Relaxed structures from a DFT study of W on In's site next to interstitial H in InGaZnO4 (P2/m)

They can include metastable forms and reference structures, such as a clean host or a free molecule. Learned potentials proposed many of the starting structures, and made any amorphous part.

A periodic cell (Ga24HIn23O96WZn24, charge +3, net moment 1 μB), relaxed in HSE06:
169
Lattice="-6.6269 -7.6318 8.5523 -6.6422 7.5823 -8.6074 -3.3892 -9.5682 -8.6349" pbc="T T T"
O -9.996 -1.905 -14.867
Ga -8.372 -2.885 -14.706
H -9.23 0.378 -13.265
O -13.31 -5.832 -12.884
O -6.729 -5.762 -12.81
O -10.006 -5.806 -12.686
O -11.624 -2.905 -12.661
O -8.372 -2.89 -12.746
O -9.689 0.107 -12.422
O -8.294 2.547 -12.41
In -11.676 -4.85 -11.704
In -8.358 -4.838 -11.669
In -9.99 -2.012 -11.604
In -6.67 -1.976 -11.642
W -8.211 0.964 -11.088
O -11.732 -6.748 -10.672
O -6.704 -3.887 -10.661
O -8.314 -0.982 -10.611
O -8.349 -6.73 -10.539
O -10.012 -3.907 -10.532
O -8.217 0.954 -8.982
Zn -5.115 -6.681 -8.832
Zn -10.039 -9.584 -8.665
Zn -11.722 -6.744 -8.689
Zn -6.675 -3.888 -8.671
Ga -13.392 -9.576 -8.63
Ga -6.717 -9.579 -8.644
Ga -8.378 -6.735 -8.588
Ga -10.027 -3.914 -8.581
Ga -11.666 -1.055 -8.602
Zn -8.33 -1.065 -8.572
Ga -5.017 -1.016 -8.588
Ga -8.31 4.721 -8.607
Ga -6.618 1.886 -8.5
O -13.482 -7.686 -8.412
O -6.748 -7.697 -8.419
O -8.399 -4.856 -8.386
O -10.05 -2.024 -8.425
O -6.693 3.755 -8.381
O -10.006 -7.627 -8.295
O -11.649 -4.818 -8.262
O -4.959 -4.816 -8.263
O -6.611 -1.951 -8.281
Ga -3.438 -7.685 -6.574
O -6.727 -9.597 -6.474
O -11.693 -1.078 -6.482
O -9.826 1.843 -6.451
O -6.803 1.788 -6.527
O -8.329 4.716 -6.456
O -13.407 -9.568 -6.418
O -9.959 -9.554 -6.386
O -8.4 -6.762 -6.45
O -10.053 -3.911 -6.444
O -3.37 -3.913 -6.356
O -5.042 -1.02 -6.432
O -8.258 -0.899 -6.434
O -11.676 -6.737 -6.261
O -4.958 -6.713 -6.262
O -13.32 -3.899 -6.27
O -6.589 -3.833 -6.305
O -4.944 4.806 -6.284
Ga -8.333 -10.514 -6.192
Ga -10.013 -7.676 -6.162
Ga -11.667 -4.833 -6.153
Zn -11.689 -10.518 -6.103
O -15.187 -6.862 -6.133
Zn -8.327 -4.821 -6.055
Ga -4.981 -4.816 -6.105
Zn -9.985 -1.976 -6.055
Zn -3.339 -1.958 -6.059
Ga -6.63 -1.947 -6.123
Zn -5.05 -10.515 -6.042
Zn -13.409 -7.665 -5.962
Zn -6.701 -7.678 -6.043
Zn -4.993 0.913 -6.047
Zn -6.643 3.792 -6.032
Ga -8.307 0.895 -5.914
O -10.01 -13.357 -4.187
O -8.338 -10.498 -4.243
O -9.987 -7.687 -4.215
O -11.642 -4.818 -4.199
O -13.302 -1.964 -4.249
O -6.688 -1.918 -4.191
O -11.559 0.916 -4.158
O -11.646 -10.489 -4.112
O -6.619 -7.643 -4.053
O -8.293 -4.797 -4.068
O -4.984 -4.825 -4.147
O -9.909 -1.922 -4.084
O -3.316 -1.932 -4.066
O -8.291 0.9 -4.088
O -5.012 0.95 -4.069
O -13.505 -7.533 -3.854
In -11.67 -12.437 -3.166
In -8.348 -12.412 -3.234
In -13.263 -3.821 -3.152
In -9.983 -9.585 -3.084
In -6.674 -9.569 -3.078
In -11.588 -6.724 -3.143
In -8.313 -6.712 -3.067
In -9.962 -3.849 -3.073
In -6.663 -3.835 -3.074
In -3.345 -3.813 -3.056
In -11.61 -0.99 -3.145
In -4.998 -0.971 -3.068
In -1.686 -0.957 -3.079
In -9.958 1.867 -3.083
In -3.338 1.887 -3.098
In -5.024 -6.674 -3.014
In -8.309 -1.004 -2.962
In -6.623 1.888 -2.958
O -11.685 -14.371 -2.21
O -8.374 -14.32 -2.134
O -6.727 -11.515 -2.119
O -8.341 -8.634 -2.079
O -9.997 -5.771 -2.088
O -11.644 -2.887 -2.104
O -5.019 -2.894 -2.069
O -9.988 -11.513 -2.008
O -11.643 -8.607 -1.988
O -4.965 -8.584 -1.956
O -3.303 -5.733 -2.008
O -1.649 -2.877 -1.956
O -6.652 -0.046 -2.018
O -3.325 -0.005 -1.957
O -13.227 -5.734 -1.945
O -6.649 -5.734 -1.929
O -8.309 -2.901 -1.924
O -9.994 -0.013 -1.938
Ga -8.353 -14.317 -0.293
Ga -10.002 -11.524 -0.074
Zn -6.706 -11.512 -0.137
Zn -8.33 -8.635 -0.091
Zn -9.973 -5.745 -0.104
Zn -11.618 -2.865 -0.114
Zn -4.998 -2.861 -0.086
Ga -6.683 -5.745 0.007
Zn -3.376 -5.721 0.025
Ga -8.339 -2.88 0.022
O -9.946 -15.246 0.108
O -8.411 -12.533 0.195
O -10.05 -9.656 0.163
O -11.677 -6.761 0.186
O -5.065 -6.744 0.195
O -6.713 -3.856 0.215
O -8.402 -0.983 0.198
O -1.705 -0.977 0.173
O -6.617 -9.588 0.28
O -8.279 -6.684 0.285
O -9.943 -3.808 0.292
O -3.274 -3.781 0.308
O -11.599 -0.926 0.327
O -4.923 -0.93 0.313
O -6.695 -5.773 2.133
O -8.365 -2.883 2.135
O -8.263 -8.588 2.202
O -9.926 -5.702 2.234
O -4.896 -2.833 2.268
Ga -6.667 -9.578 2.415
Ga -8.312 -6.696 2.395
Ga -9.961 -3.817 2.436
Ga -3.281 -3.8 2.429
Zn -4.992 -6.712 2.481
Zn -6.64 -3.811 2.466
Zn -8.352 -12.501 2.627
O -8.326 -6.707 4.333
In -6.65 -5.732 5.358
O -6.647 -7.621 6.418
Zn -6.631 -7.693 8.351

A periodic cell (Ga24HIn23O96WZn24, charge +2, net moment 2 μB), relaxed in HSE06:
169
Lattice="-6.6269 -7.6318 8.5523 -6.6422 7.5823 -8.6074 -3.3892 -9.5682 -8.6349" pbc="T T T"
O -9.993 -1.909 -14.885
Ga -8.369 -2.892 -14.712
H -9.264 0.353 -13.269
O -13.314 -5.83 -12.886
O -6.724 -5.768 -12.817
O -8.368 -2.911 -12.767
O -10.007 -5.811 -12.702
O -11.621 -2.905 -12.659
O -9.736 0.079 -12.435
O -8.286 2.618 -12.437
In -11.675 -4.854 -11.709
In -8.357 -4.84 -11.686
In -9.983 -2.02 -11.59
In -6.675 -1.969 -11.626
W -8.254 0.938 -11.146
O -11.73 -6.754 -10.679
O -6.705 -3.901 -10.665
O -8.349 -6.735 -10.553
O -8.33 -1.068 -10.595
O -10.014 -3.927 -10.536
O -8.235 0.943 -8.982
Zn -5.114 -6.684 -8.833
Zn -11.719 -6.749 -8.687
Zn -6.676 -3.888 -8.677
Ga -13.391 -9.58 -8.634
Ga -8.378 -6.74 -8.6
Ga -10.026 -3.917 -8.586
Ga -11.671 -1.059 -8.601
Zn -8.325 -1.056 -8.596
Ga -5.011 -1.022 -8.583
Ga -6.632 1.876 -8.577
O -13.479 -7.692 -8.431
O -6.751 -7.7 -8.428
O -8.398 -4.864 -8.394
O -10.058 -2.03 -8.414
O -6.699 3.755 -8.378
O -10 -7.635 -8.31
O -11.644 -4.822 -8.274
O -4.962 -4.82 -8.274
O -6.603 -1.959 -8.265
Ga -3.433 -7.686 -6.58
O -6.806 1.786 -6.552
O -6.731 -9.595 -6.468
O -8.401 -6.769 -6.453
O -10.045 -3.916 -6.458
O -11.697 -1.083 -6.473
O -9.832 1.846 -6.451
O -13.406 -9.573 -6.444
O -9.963 -9.553 -6.385
O -3.37 -3.923 -6.382
O -5.036 -1.024 -6.426
O -8.259 -0.902 -6.44
O -8.329 4.721 -6.449
O -11.67 -6.739 -6.293
O -4.96 -6.717 -6.282
O -13.315 -3.903 -6.299
O -6.592 -3.839 -6.315
O -4.942 4.797 -6.299
Ga -8.337 -10.511 -6.187
Ga -10.014 -7.676 -6.154
Ga -11.661 -4.835 -6.154
Zn -11.692 -10.517 -6.097
O -15.183 -6.866 -6.132
Zn -8.325 -4.826 -6.063
Ga -4.984 -4.818 -6.107
Zn -9.981 -1.978 -6.073
Zn -3.337 -1.969 -6.058
Ga -6.632 -1.95 -6.141
Zn -5.007 0.917 -6.073
Zn -6.645 3.775 -6.058
Zn -5.049 -10.51 -6.039
Zn -6.7 -7.677 -6.037
Zn -13.399 -7.675 -5.929
Ga -8.305 0.897 -5.939
O -10.011 -13.357 -4.185
O -8.339 -10.495 -4.238
O -9.99 -7.684 -4.21
O -11.614 -4.805 -4.219
O -4.997 -4.816 -4.163
O -13.301 -1.976 -4.242
O -6.691 -1.92 -4.205
O -11.562 0.913 -4.165
O -11.648 -10.494 -4.109
O -8.29 -4.798 -4.079
O -9.907 -1.922 -4.098
O -3.317 -1.941 -4.066
O -8.291 0.9 -4.106
O -5.012 0.949 -4.085
O -6.618 -7.64 -4.05
O -13.437 -7.565 -3.882
In -11.67 -12.437 -3.162
In -8.349 -12.411 -3.229
In -11.61 -0.996 -3.154
In -9.987 -9.583 -3.079
In -6.669 -9.568 -3.07
In -11.6 -6.717 -3.114
In -8.317 -6.713 -3.072
In -9.963 -3.852 -3.089
In -13.26 -3.84 -3.121
In -6.661 -3.836 -3.086
In -4.999 -0.974 -3.087
In -1.685 -0.968 -3.08
In -9.956 1.863 -3.093
In -3.339 1.883 -3.106
In -5.027 -6.667 -2.995
In -3.34 -3.824 -3.035
In -8.309 -1.006 -2.979
In -6.624 1.885 -2.974
O -11.686 -14.378 -2.212
O -8.374 -14.326 -2.142
O -6.725 -11.519 -2.118
O -8.341 -8.635 -2.078
O -9.98 -5.767 -2.086
O -11.629 -2.878 -2.104
O -5.03 -2.884 -2.073
O -9.986 -11.515 -2.004
O -11.627 -8.629 -1.967
O -13.166 -5.701 -1.98
O -3.386 -5.707 -1.989
O -6.652 -0.048 -2.033
O -3.33 -0.007 -1.962
O -4.984 -8.596 -1.946
O -6.668 -5.73 -1.926
O -8.307 -2.901 -1.935
O -1.659 -2.854 -1.934
O -9.991 -0.016 -1.948
Ga -8.348 -14.321 -0.299
Ga -9.997 -11.53 -0.061
Zn -6.705 -11.515 -0.126
Zn -8.329 -8.639 -0.091
Zn -9.977 -5.751 -0.108
Zn -11.62 -2.874 -0.117
Zn -5 -2.861 -0.094
Ga -6.685 -5.748 0.007
Zn -3.365 -5.72 0.004
Ga -8.337 -2.882 0.01
Ga -1.671 -2.855 0.006
Zn -6.649 -0.018 -0.043
Ga -3.331 -0.011 -0.015
O -9.943 -15.248 0.101
O -8.408 -12.541 0.18
O -10.04 -9.66 0.173
O -11.677 -6.766 0.189
O -5.076 -6.748 0.212
O -6.714 -3.856 0.216
O -8.397 -0.987 0.185
O -1.708 -0.966 0.184
O -6.623 -9.589 0.282
O -8.28 -6.689 0.293
O -9.937 -3.812 0.289
O -3.281 -3.767 0.326
O -11.598 -0.932 0.315
O -4.924 -0.93 0.313
O -6.702 -5.768 2.141
O -8.366 -2.88 2.131
O -8.261 -8.593 2.212
O -9.925 -5.705 2.233
O -4.903 -2.828 2.277
Ga -6.666 -9.587 2.423
Ga -8.314 -6.701 2.395
Ga -9.958 -3.82 2.429
Ga -3.284 -3.797 2.422
Zn -4.992 -6.712 2.469
Zn -6.644 -3.808 2.467
Zn -8.35 -12.498 2.667
O -8.327 -6.713 4.333
In -6.65 -5.735 5.353
O -6.647 -7.622 6.415
Zn -6.63 -7.696 8.349
